Relaxed structures from a DFT study of interstitial H in ZnSe (F-43m)

They can include metastable forms and reference structures, such as a clean host or a free molecule. Learned potentials proposed many of the starting structures, and made any amorphous part.

The perfect supercell (128 Se and 128 Zn atoms), relaxed in DD-r2SCAN (15.6% exact exchange):
256
Lattice="-11.3277 11.3277 11.3277 11.3277 -11.3277 11.3277 11.3277 11.3277 -11.3277" pbc="T T T"
Se 9.911 9.912 -9.912
Zn 11.327 8.496 -8.496
Zn 8.495 11.328 -8.496
Se 9.911 7.08 -7.08
Se 7.079 9.912 -7.08
Zn 5.663 5.664 -5.664
Zn 11.327 5.664 -5.664
Zn 8.495 8.496 -5.664
Zn 5.663 11.328 -5.664
Se 4.247 4.248 -4.248
Se 9.911 4.248 -4.248
Se 15.575 4.248 -4.248
Se 7.079 7.08 -4.248
Se 12.743 7.08 -4.248
Se 4.247 9.912 -4.248
Se 9.911 9.912 -4.248
Se 7.079 12.744 -4.248
Se 4.247 15.576 -4.248
Zn 5.663 2.832 -2.832
Zn 11.327 2.832 -2.832
Zn 16.991 2.832 -2.832
Zn 2.831 5.664 -2.832
Zn 8.495 5.664 -2.832
Zn 14.159 5.664 -2.832
Zn 5.663 8.496 -2.832
Zn 11.327 8.496 -2.832
Zn 2.831 11.328 -2.832
Zn 8.495 11.328 -2.832
Zn 5.663 14.16 -2.832
Zn 2.831 16.992 -2.832
Se 4.247 1.416 -1.416
Se 9.911 1.416 -1.416
Se 15.575 1.416 -1.416
Se 1.415 4.248 -1.416
Se 7.079 4.248 -1.416
Se 12.743 4.248 -1.416
Se 4.247 7.08 -1.416
Se 9.911 7.08 -1.416
Se 1.415 9.912 -1.416
Se 7.079 9.912 -1.416
Se 4.247 12.744 -1.416
Se 1.415 15.576 -1.416
Zn -0.001 0 0
Zn 5.663 0 0
Zn 11.327 0 0
Zn 16.991 0 0
Zn 2.831 2.832 0
Zn 8.495 2.832 0
Zn 14.159 2.832 0
Zn -0.001 5.664 0
Zn 5.663 5.664 0
Zn 11.327 5.664 0
Zn 2.831 8.496 0
Zn 8.495 8.496 0
Zn -0.001 11.328 0
Zn 5.663 11.328 0
Zn 2.831 14.16 0
Zn -0.001 16.992 0
Se 4.247 -1.416 1.416
Se 9.911 -1.416 1.416
Se 15.575 -1.416 1.416
Se 1.415 1.416 1.416
Se 7.079 1.416 1.416
Se 12.743 1.416 1.416
Se 18.407 1.416 1.416
Se -1.417 4.248 1.416
Se 4.247 4.248 1.416
Se 9.911 4.248 1.416
Se 15.575 4.248 1.416
Se 1.415 7.08 1.416
Se 7.079 7.08 1.416
Se 12.743 7.08 1.416
Se -1.417 9.912 1.416
Se 4.247 9.912 1.416
Se 9.911 9.912 1.416
Se 1.415 12.744 1.416
Se 7.079 12.744 1.416
Se -1.417 15.576 1.416
Se 4.247 15.576 1.416
Se 1.415 18.408 1.416
Zn 5.663 -2.832 2.832
Zn 11.327 -2.832 2.832
Zn 16.991 -2.832 2.832
Zn 2.831 0 2.832
Zn 8.495 0 2.832
Zn 14.159 0 2.832
Zn -0.001 2.832 2.832
Zn 5.663 2.832 2.832
Zn 11.327 2.832 2.832
Zn 16.991 2.832 2.832
Zn -2.833 5.664 2.832
Zn 2.831 5.664 2.832
Zn 8.495 5.664 2.832
Zn 14.159 5.664 2.832
Zn -0.001 8.496 2.832
Zn 5.663 8.496 2.832
Zn 11.327 8.496 2.832
Zn -2.833 11.328 2.832
Zn 2.831 11.328 2.832
Zn 8.495 11.328 2.832
Zn -0.001 14.16 2.832
Zn 5.663 14.16 2.832
Zn -2.832 16.992 2.832
Zn 2.831 16.992 2.832
Se 4.247 -4.248 4.248
Se 9.911 -4.248 4.248
Se 15.575 -4.248 4.248
Se 1.415 -1.416 4.248
Se 7.079 -1.416 4.248
Se 12.743 -1.416 4.248
Se -1.417 1.416 4.248
Se 4.247 1.416 4.248
Se 9.911 1.416 4.248
Se 15.575 1.416 4.248
Se -4.249 4.248 4.248
Se 1.415 4.248 4.248
Se 7.079 4.248 4.248
Se 12.743 4.248 4.248
Se -1.417 7.08 4.248
Se 4.247 7.08 4.248
Se 9.911 7.08 4.248
Se -4.249 9.912 4.248
Se 1.415 9.912 4.248
Se 7.079 9.912 4.248
Se -1.417 12.744 4.248
Se 4.247 12.744 4.248
Se -4.248 15.576 4.248
Se 1.415 15.576 4.248
Zn 5.663 -5.664 5.664
Zn 11.327 -5.664 5.664
Zn 2.831 -2.832 5.664
Zn 8.495 -2.832 5.664
Zn 14.159 -2.832 5.664
Zn -0.001 0 5.664
Zn 5.663 0 5.664
Zn 11.327 0 5.664
Zn -2.833 2.832 5.664
Zn 2.831 2.832 5.664
Zn 8.495 2.832 5.664
Zn 14.159 2.832 5.664
Zn -5.664 5.664 5.664
Zn -0.001 5.664 5.664
Zn 5.663 5.664 5.664
Zn 11.327 5.664 5.664
Zn -2.833 8.496 5.664
Zn 2.831 8.496 5.664
Zn 8.495 8.496 5.664
Zn -5.664 11.328 5.664
Zn -0.001 11.328 5.664
Zn 5.663 11.328 5.664
Zn -2.833 14.16 5.664
Zn 2.831 14.16 5.664
Se 9.911 -7.08 7.08
Se 7.079 -4.248 7.08
Se 12.743 -4.248 7.08
Se 4.247 -1.416 7.08
Se 9.911 -1.416 7.08
Se 1.415 1.416 7.08
Se 7.079 1.416 7.08
Se 12.743 1.416 7.08
Se -1.417 4.248 7.08
Se 4.247 4.248 7.08
Se 9.911 4.248 7.08
Se -4.249 7.08 7.08
Se 1.415 7.08 7.08
Se 7.079 7.08 7.08
Se 12.743 7.08 7.08
Se -7.08 9.912 7.08
Se -1.417 9.912 7.08
Se 4.247 9.912 7.08
Se 9.911 9.912 7.08
Se -4.248 12.744 7.08
Se 1.415 12.744 7.08
Se 7.079 12.744 7.08
Zn 11.327 -8.496 8.496
Zn 8.495 -5.664 8.496
Zn 5.663 -2.832 8.496
Zn 11.327 -2.832 8.496
Zn 2.831 0 8.496
Zn 8.495 0 8.496
Zn -0.001 2.832 8.496
Zn 5.663 2.832 8.496
Zn 11.327 2.832 8.496
Zn -2.833 5.664 8.496
Zn 2.831 5.664 8.496
Zn 8.495 5.664 8.496
Zn -5.664 8.496 8.496
Zn -0.001 8.496 8.496
Zn 5.663 8.496 8.496
Zn 11.327 8.496 8.496
Zn -8.496 11.328 8.496
Zn -2.833 11.328 8.496
Zn 2.831 11.328 8.496
Zn 8.495 11.328 8.496
Se 9.911 -9.912 9.912
Se 7.079 -7.08 9.912
Se 4.247 -4.248 9.912
Se 9.911 -4.248 9.912
Se 1.415 -1.416 9.912
Se 7.079 -1.416 9.912
Se -1.417 1.416 9.912
Se 4.247 1.416 9.912
Se 9.911 1.416 9.912
Se -4.248 4.248 9.912
Se 1.415 4.248 9.912
Se 7.079 4.248 9.912
Se -7.08 7.08 9.912
Se -1.417 7.08 9.912
Se 4.247 7.08 9.912
Se 9.911 7.08 9.912
Se -9.912 9.912 9.912
Se -4.248 9.912 9.912
Se 1.415 9.912 9.912
Se 7.079 9.912 9.912
Zn 8.495 -8.496 11.328
Zn 5.663 -5.664 11.328
Zn 2.831 -2.832 11.328
Zn 8.495 -2.832 11.328
Zn -0.001 0 11.328
Zn 5.663 0 11.328
Zn -2.833 2.832 11.328
Zn 2.831 2.832 11.328
Zn 8.495 2.832 11.328
Zn -5.664 5.664 11.328
Zn -0.001 5.664 11.328
Zn 5.663 5.664 11.328
Zn -8.496 8.496 11.328
Zn -2.832 8.496 11.328
Zn 2.831 8.496 11.328
Zn 8.495 8.496 11.328
Se 7.079 -4.248 12.744
Se 4.247 -1.416 12.744
Se 1.415 1.416 12.744
Se 7.079 1.416 12.744
Se -1.417 4.248 12.744
Se 4.247 4.248 12.744
Se -4.248 7.08 12.744
Se 1.415 7.08 12.744
Se 7.079 7.08 12.744
Zn 5.663 -2.832 14.16
Zn 2.831 0 14.16
Zn -0.001 2.832 14.16
Zn 5.663 2.832 14.16
Zn -2.832 5.664 14.16
Zn 2.831 5.664 14.16
Se 4.247 -4.248 15.576
Se 1.415 -1.416 15.576
Se -1.417 1.416 15.576
Se 4.247 1.416 15.576
Se -4.248 4.248 15.576
Se 1.415 4.248 15.576
Zn 2.831 -2.832 16.992
Zn -0.001 0 16.992
Zn -2.833 2.832 16.992
Zn 2.831 2.832 16.992
Se 1.415 1.416 18.408

A periodic cell (1 H, 128 Se and 128 Zn atoms, charge +1), relaxed in DD-r2SCAN (15.6% exact exchange):
257
Lattice="-11.3277 11.3277 11.3277 11.3277 -11.3277 11.3277 11.3277 11.3277 -11.3277" pbc="T T T"
Se 9.912 9.918 -9.91
Zn 11.334 8.529 -8.489
Zn 8.492 11.335 -8.491
Se 7.077 9.914 -7.078
Se 9.931 7.121 -7.038
Zn 5.66 11.332 -5.661
Zn 5.649 5.671 -5.649
Zn 11.334 5.671 -5.631
Zn 8.485 8.528 -5.631
Se 4.25 15.573 -4.25
Se 4.245 4.245 -4.245
Se 9.912 4.249 -4.241
Se 15.59 4.252 -4.233
Se 7.077 7.082 -4.245
Se 12.751 7.088 -4.235
Se 4.246 9.913 -4.246
Se 9.915 9.927 -4.233
Se 7.078 12.745 -4.247
Zn 5.663 2.834 -2.828
Zn 11.331 2.828 -2.825
Zn 17.001 2.828 -2.822
Zn 2.83 5.663 -2.828
Zn 8.492 5.668 -2.825
Zn 14.163 5.661 -2.824
Zn 5.66 8.498 -2.827
Zn 11.325 8.499 -2.824
Zn 2.836 11.329 -2.831
Zn 8.491 11.338 -2.822
Zn 5.667 14.161 -2.832
Zn 2.846 16.998 -2.846
Se 4.248 1.417 -1.417
Se 9.912 1.416 -1.415
Se 15.576 1.415 -1.415
Se 1.415 4.247 -1.416
Se 7.079 4.249 -1.415
Se 12.744 4.247 -1.414
Se 4.246 7.079 -1.416
Se 9.91 7.081 -1.414
Se 1.415 9.912 -1.417
Se 7.078 9.913 -1.415
Se 4.249 12.744 -1.415
Se 1.423 15.57 -1.423
Zn 0.119 17.111 -0.081
Zn 0.003 0.007 -0.003
Zn 5.673 0.01 -0.004
Zn 11.327 0 0.001
Zn 16.991 0.004 0.002
Zn 2.832 2.833 -0.001
Zn 8.497 2.834 -0.001
Zn 14.16 2.83 0.001
Zn 0 5.659 0.001
Zn 5.663 5.664 0.001
Zn 11.324 5.66 -0.001
Zn 16.99 5.658 0.002
Zn 2.834 8.492 0.001
Zn 8.494 8.496 0.001
Zn 14.142 8.479 -0.003
Zn 0.006 11.29 0.026
Zn 5.667 11.328 0.002
Zn 11.321 11.327 0.002
Zn 2.851 14.162 0.003
Se 4.262 -1.401 1.42
Se 9.911 -1.416 1.414
Se 15.572 -1.413 1.413
Se 1.416 1.417 1.415
Se 7.084 1.421 1.416
Se 12.742 1.416 1.415
Se 18.407 1.416 1.417
Se -1.417 4.248 1.415
Se 4.247 4.248 1.414
Se 9.91 4.247 1.416
Se 15.575 4.246 1.416
Se 1.417 7.077 1.414
Se 7.079 7.079 1.415
Se 12.736 7.073 1.419
Se -1.417 9.889 1.416
Se 4.25 9.909 1.413
Se 9.909 9.912 1.416
Se 1.423 12.736 1.41
Se 7.08 12.744 1.417
Se 4.254 15.577 1.418
Se 1.457 18.449 1.436
Se -1.189 15.803 1.643
Zn 5.671 -2.828 2.83
Zn 11.324 -2.83 2.83
Zn 16.977 -2.817 2.839
Zn 2.835 0.008 2.83
Zn 8.497 -0.001 2.826
Zn 14.157 0.003 2.831
Zn -0.004 2.831 2.829
Zn 5.663 2.833 2.826
Zn 11.328 2.833 2.827
Zn 16.991 2.832 2.832
Zn -2.831 5.659 2.833
Zn 2.833 5.661 2.83
Zn 8.496 5.665 2.827
Zn 14.161 5.662 2.829
Zn 0.01 8.478 2.842
Zn 5.667 8.494 2.831
Zn 11.325 8.498 2.829
Zn -2.807 11.289 2.839
Zn 2.846 11.313 2.839
Zn 8.495 11.327 2.832
Zn 5.67 14.156 2.836
Zn 2.864 16.999 2.839
Zn 0.119 14.078 2.952
Zn -2.914 17.111 2.952
Se 15.574 -4.247 4.249
Se 7.083 -1.414 4.247
Se 12.746 -1.417 4.245
Se -1.417 1.417 4.249
Se 4.249 1.42 4.247
Se 9.913 1.414 4.244
Se 15.574 1.416 4.247
Se -4.249 4.247 4.248
Se 7.078 4.25 4.244
Se 12.745 4.246 4.245
Se 1.408 4.251 4.241
Se 4.246 7.083 4.245
Se 9.909 7.082 4.245
Se -4.249 9.912 4.248
Se 1.416 9.911 4.249
Se 7.079 9.911 4.247
Se 4.259 -4.24 4.256
Se 1.424 -1.404 4.256
Se -1.419 7.077 4.25
Se 15.574 7.076 4.251
Se 12.74 9.911 4.251
Se -1.422 12.736 4.256
Se 4.25 12.742 4.25
Se -4.256 15.57 4.256
Se 1.457 15.595 4.289
Zn 8.491 -2.849 5.647
Zn 2.815 2.828 5.647
Zn 8.487 2.824 5.644
Zn 11.337 5.674 5.646
Zn 5.671 -5.666 5.668
Zn 11.324 -5.666 5.666
Zn 2.834 -2.829 5.667
Zn 14.157 -2.829 5.667
Zn -0.003 0.008 5.668
Zn 5.657 -0.006 5.654
Zn 11.332 0.001 5.653
Zn -2.834 2.833 5.665
Zn 14.162 2.833 5.66
Zn -5.661 5.663 5.662
Zn -0.002 5.661 5.666
Zn 5.665 5.669 5.653
Zn -2.832 8.492 5.667
Zn 2.834 8.493 5.667
Zn 8.496 8.499 5.66
Zn -5.663 11.329 5.668
Zn 0.006 11.313 5.679
Zn 5.668 11.324 5.667
Zn -2.83 14.162 5.684
Zn 2.864 14.15 5.697
Se 9.911 -7.082 7.08
Se 12.746 -4.251 7.079
Se 7.083 -4.249 7.082
Se 4.249 -1.414 7.082
Se 9.925 -1.441 7.055
Se 1.414 1.42 7.082
Se 7.076 1.413 7.076
Se 12.743 1.415 7.08
Se -1.419 4.248 7.08
Se 9.911 4.248 7.057
Se 4.223 4.262 7.055
Se -4.249 7.079 7.079
Se 1.412 7.083 7.079
Se 7.078 7.08 7.08
Se 12.744 7.08 7.079
Se -7.079 9.913 7.079
Se -1.419 9.909 7.083
Se 4.248 9.91 7.081
Se 9.908 9.914 7.078
Se -4.248 12.744 7.081
Se 1.417 12.742 7.083
Se 7.08 12.743 7.081
Zn 8.49 -0.059 8.437
Zn 5.604 2.827 8.437
Zn 11.327 -8.495 8.496
Zn 8.497 -5.67 8.495
Zn 5.657 -2.842 8.49
Zn 11.332 -2.843 8.497
Zn 2.821 -0.006 8.49
Zn -0.007 2.833 8.495
Zn 11.334 2.858 8.458
Zn -2.832 5.664 8.496
Zn 2.82 5.669 8.497
Zn 8.521 5.671 8.458
Zn -5.66 8.498 8.493
Zn -0.002 8.494 8.499
Zn 5.664 8.5 8.497
Zn 11.334 8.511 8.482
Zn -8.494 11.332 8.493
Zn -2.831 11.328 8.5
Zn 2.834 11.324 8.501
Zn 8.497 11.332 8.496
Se 9.912 -9.911 9.912
Se 7.084 -7.08 9.917
Se 9.913 -4.252 9.91
Se 4.249 -4.249 9.916
Se 1.414 -1.414 9.916
Se 7.076 -1.42 9.909
Se -1.417 1.421 9.917
Se 4.243 1.413 9.909
Se 9.935 1.371 9.867
Se -4.248 4.249 9.912
Se 1.411 4.25 9.91
Se 7.034 4.271 9.867
Se -7.078 7.082 9.91
Se -1.418 7.079 9.912
Se 4.247 7.08 9.911
Se 9.905 7.088 9.905
Se -9.91 9.914 9.91
Se -4.248 9.913 9.911
Se 1.415 9.911 9.912
Se 7.08 9.913 9.913
Zn 8.063 2.4 10.896
Zn 8.497 -8.497 11.33
Zn 8.488 -2.852 11.32
Zn 5.604 -0.059 11.323
Zn -2.834 2.834 11.33
Zn 2.812 2.824 11.32
Zn -5.657 5.668 11.324
Zn -0.006 5.665 11.329
Zn -8.464 8.528 11.318
Zn -2.832 8.496 11.326
Zn 2.827 8.499 11.329
Zn 8.498 8.516 11.331
Zn 5.625 5.671 11.354
H 9.294 3.632 12.127
Se 7.078 -4.252 12.746
Se 1.411 1.415 12.746
Se -1.417 4.247 12.743
Se 4.224 4.248 12.744
Se -4.247 7.081 12.743
Se 1.413 7.082 12.742
Se 7.072 7.088 12.738
Se 4.223 -1.441 12.758
Se 7.034 1.371 12.767
Zn 5.665 -2.843 14.165
Zn 2.82 0.001 14.165
Zn -0.006 2.833 14.161
Zn 5.625 2.858 14.167
Zn -2.833 5.66 14.156
Zn 2.813 5.674 14.17
Se -1.418 1.416 15.575
Se 4.247 1.415 15.576
Se -4.247 4.247 15.577
Se 1.413 4.246 15.578
Se -1.414 7.073 15.569
Zn 2.834 -2.829 16.989
Zn -0.002 0.003 16.99
Zn -2.832 2.83 16.992
Zn 2.827 2.833 16.995
Se 1.415 1.416 18.407

A periodic cell (1 H, 128 Se and 128 Zn atoms, charge -1), relaxed in DD-r2SCAN (15.6% exact exchange):
257
Lattice="-11.3277 11.3277 11.3277 11.3277 -11.3277 11.3277 11.3277 11.3277 -11.3277" pbc="T T T"
Se 9.914 9.914 -9.916
Zn 11.323 8.492 -8.491
Zn 8.496 11.321 -8.495
Se 9.911 7.092 -7.079
Se 7.075 9.914 -7.077
Se 9.911 12.741 -7.08
Zn 16.987 5.665 -5.664
Zn 8.499 8.492 -5.668
Zn 5.66 11.326 -5.66
Zn 11.327 11.321 -5.664
Zn 8.493 14.155 -5.662
Se 4.243 4.243 -4.233
Se 15.588 4.25 -4.231
Se 7.077 7.079 -4.246
Se 12.753 7.104 -4.238
Se 4.243 9.915 -4.242
Se 9.908 9.914 -4.243
Se 7.074 12.745 -4.242
Se 4.248 15.572 -4.248
Se 9.956 4.291 -4.147
Zn 11.34 2.816 -2.803
Zn 16.997 2.832 -2.825
Zn 2.833 5.661 -2.828
Zn 8.483 5.673 -2.8
Zn 14.156 5.672 -2.835
Zn 5.664 8.493 -2.833
Zn 11.331 8.5 -2.827
Zn 2.829 11.328 -2.817
Zn 8.491 11.326 -2.828
Zn 5.651 14.154 -2.819
Zn 2.834 16.988 -2.829
Se 15.576 1.414 -1.415
Se 1.415 4.244 -1.415
Se 7.064 4.243 -1.412
Se 12.759 4.25 -1.402
Se 4.244 7.084 -1.413
Se 9.911 7.098 -1.399
Se 1.407 9.927 -1.399
Se 7.073 9.915 -1.411
Se 9.909 12.743 -1.413
Se 4.232 12.751 -1.401
Se 1.43 15.57 -1.419
Se 7.08 15.572 -1.417
Zn 16.99 -0.001 -0.001
Zn 2.844 2.826 -0.012
Zn 8.497 2.834 -0.012
Zn 14.166 2.832 0.007
Zn 0.003 5.661 0.002
Zn 5.66 5.661 -0.002
Zn 11.327 5.665 -0.003
Zn 2.831 8.507 0.001
Zn 8.491 8.506 0.01
Zn 5.648 11.328 0.003
Zn 8.49 14.157 0.004
Zn 5.661 16.988 -0.003
Zn 2.83 19.821 0.001
Zn 0.046 11.386 0.064
Zn 2.774 14.111 0.057
Se 4.252 -1.413 1.41
Se 15.568 -1.409 1.416
Se 1.421 1.417 1.411
Se 7.081 1.416 1.411
Se 12.739 1.417 1.414
Se 18.408 1.413 1.417
Se -1.415 4.246 1.418
Se 4.246 4.244 1.417
Se 15.58 4.246 1.423
Se 9.909 4.251 1.414
Se 1.418 7.076 1.414
Se 7.072 7.085 1.418
Se 12.743 7.079 1.418
Se 4.23 9.927 1.424
Se 9.912 9.918 1.424
Se 7.074 12.743 1.418
Se 4.251 15.57 1.401
Se 1.417 18.407 1.415
Se 1.32 12.845 1.512
Zn 5.673 -2.822 2.828
Zn 11.325 -2.833 2.832
Zn 16.986 -2.828 2.829
Zn 2.835 -0.001 2.828
Zn 8.497 0.005 2.828
Zn 14.153 0.004 2.832
Zn 0.001 2.827 2.83
Zn 5.667 2.829 2.827
Zn 11.323 2.834 2.828
Zn 16.994 2.829 2.837
Zn -2.832 5.666 2.833
Zn 2.83 5.661 2.828
Zn 8.492 5.667 2.828
Zn 14.153 5.658 2.834
Zn 0 8.499 2.832
Zn 5.65 8.507 2.826
Zn 11.328 8.495 2.834
Zn 8.491 11.333 2.834
Zn 2.768 11.386 2.786
Zn 5.65 14.162 2.834
Zn 2.863 17.001 2.82
Zn -0.379 14.494 3.21
Se 9.911 -4.25 4.248
Se 4.264 -4.229 4.247
Se 15.558 -4.229 4.249
Se 1.42 -1.414 4.245
Se 7.087 -1.41 4.249
Se 12.735 -1.41 4.248
Se 4.25 1.416 4.247
Se 9.911 1.418 4.248
Se 15.572 1.416 4.25
Se -4.246 4.246 4.249
Se 1.413 4.246 4.247
Se 7.084 4.244 4.246
Se -1.417 7.078 4.248
Se 4.257 7.067 4.244
Se 9.911 7.078 4.248
Se 1.448 9.884 4.238
Se 7.079 9.909 4.246
Se 12.743 9.909 4.25
Se -1.416 12.516 4.248
Se 4.249 12.73 4.241
H -1.417 15.441 4.248
Se 12.739 4.244 4.25
Se 15.565 7.067 4.252
Se 1.516 15.619 4.294
Zn -2.455 14.493 5.287
Zn 11.332 -5.661 5.667
Zn 16.959 -5.655 5.677
Zn 2.836 -2.828 5.668
Zn 8.497 -2.833 5.665
Zn 14.149 -2.822 5.668
Zn 5.669 0.004 5.665
Zn 11.325 0.005 5.669
Zn 2.828 2.829 5.66
Zn 8.499 2.834 5.668
Zn 14.156 2.829 5.669
Zn -5.663 5.661 5.668
Zn -0.001 5.666 5.663
Zn 5.669 5.658 5.663
Zn 11.331 5.667 5.669
Zn -2.833 8.499 5.665
Zn 2.845 8.482 5.659
Zn 8.495 8.495 5.662
Zn 0.029 11.244 5.694
Zn 5.659 11.325 5.657
Zn -5.601 11.386 5.71
Zn 2.86 14.143 5.677
Zn 8.491 14.162 5.66
Zn 0.004 16.978 5.67
Se -4.153 12.845 6.984
Se 7.081 -4.248 7.08
Se 12.741 -4.243 7.088
Se 4.254 -1.409 7.081
Se 9.913 -1.419 7.08
Se 1.414 1.414 7.079
Se 7.084 1.417 7.082
Se 12.741 1.416 7.085
Se -1.418 4.246 7.078
Se 4.242 4.246 7.074
Se 9.914 4.251 7.083
Se -4.251 7.076 7.083
Se 1.416 7.077 7.081
Se 7.079 7.079 7.078
Se 12.751 7.085 7.079
Se -7.063 9.927 7.072
Se -1.426 9.884 7.113
Se 4.249 9.908 7.08
Se 9.911 9.918 7.072
Se 1.415 12.734 7.08
Se 7.077 12.744 7.076
Zn -2.879 11.386 8.433
Zn -5.607 14.111 8.439
Zn 8.497 -5.67 8.49
Zn 5.664 -2.831 8.497
Zn 11.333 -2.821 8.51
Zn 2.832 -0.001 8.497
Zn 8.502 -0.003 8.501
Zn -0.005 2.829 8.493
Zn 5.656 2.832 8.49
Zn 11.325 2.834 8.509
Zn -2.836 5.661 8.495
Zn 2.83 5.663 8.494
Zn 8.495 5.665 8.5
Zn -5.664 8.507 8.495
Zn -0.006 8.482 8.509
Zn 5.662 8.496 8.495
Zn 11.331 8.506 8.486
Zn -8.482 11.328 8.494
Zn 2.828 11.327 8.493
Zn 8.495 11.332 8.49
Se 7.086 -7.082 9.917
Se 9.915 -4.261 9.902
Se 4.251 -4.247 9.915
Se 1.416 -1.409 9.919
Se 7.079 -1.42 9.91
Se 4.246 1.414 9.911
Se 9.918 1.402 9.911
Se 1.409 4.246 9.907
Se 7.063 4.25 9.899
Se -7.077 7.084 9.909
Se -1.421 7.067 9.922
Se 4.244 7.08 9.909
Se 9.912 7.098 9.895
Se -9.906 9.915 9.907
Se -4.24 9.927 9.895
Se 1.415 9.908 9.914
Se 7.079 9.919 9.905
Se -1.424 12.73 9.914
Se -7.065 12.751 9.897
Zn 8.5 -8.499 11.331
Zn 5.665 -5.665 11.33
Zn 2.832 -2.831 11.329
Zn 8.501 -2.846 11.315
Zn 0 0.004 11.334
Zn 5.666 -0.001 11.331
Zn 2.825 2.832 11.321
Zn 8.482 2.815 11.299
Zn -0.002 5.658 11.334
Zn 5.666 5.672 11.331
Zn 11.34 5.673 11.297
Zn -2.838 8.507 11.314
Zn 2.831 8.496 11.327
Zn 8.492 8.5 11.323
Zn -11.324 11.326 11.325
Zn -5.662 11.328 11.313
Zn -0.008 11.325 11.324
Se 9.866 4.291 12.643
Se 7.078 -4.251 12.743
Se 4.246 -1.42 12.744
Se 9.921 -1.443 12.711
Se 1.418 1.417 12.748
Se 7.079 1.406 12.744
Se -1.419 4.244 12.748
Se 4.234 4.25 12.728
Se -4.247 7.085 12.736
Se 1.414 7.079 12.744
Se 7.069 7.103 12.734
Se -1.418 9.909 12.744
Zn 8.466 -0.084 14.13
Zn 5.635 2.816 14.147
Zn 5.65 -2.846 14.165
Zn 2.836 -0.003 14.167
Zn 0.003 2.834 14.164
Zn -2.837 5.667 14.157
Zn 2.835 5.665 14.16
Zn 8.49 5.65 14.155
Se 6.978 4.291 15.531
Se 7.046 -1.443 15.585
Se -1.417 1.418 15.576
Se 4.246 1.402 15.583
Se -4.251 4.251 15.573
Se 1.418 4.251 15.578
Zn 2.845 -2.821 16.997
Zn 0.004 0.005 16.99
Zn 2.844 2.834 16.99
Se 1.42 1.416 18.406
Se -1.414 4.244 18.403
Zn 0.004 2.829 19.82
Se -1.415 1.416 21.237
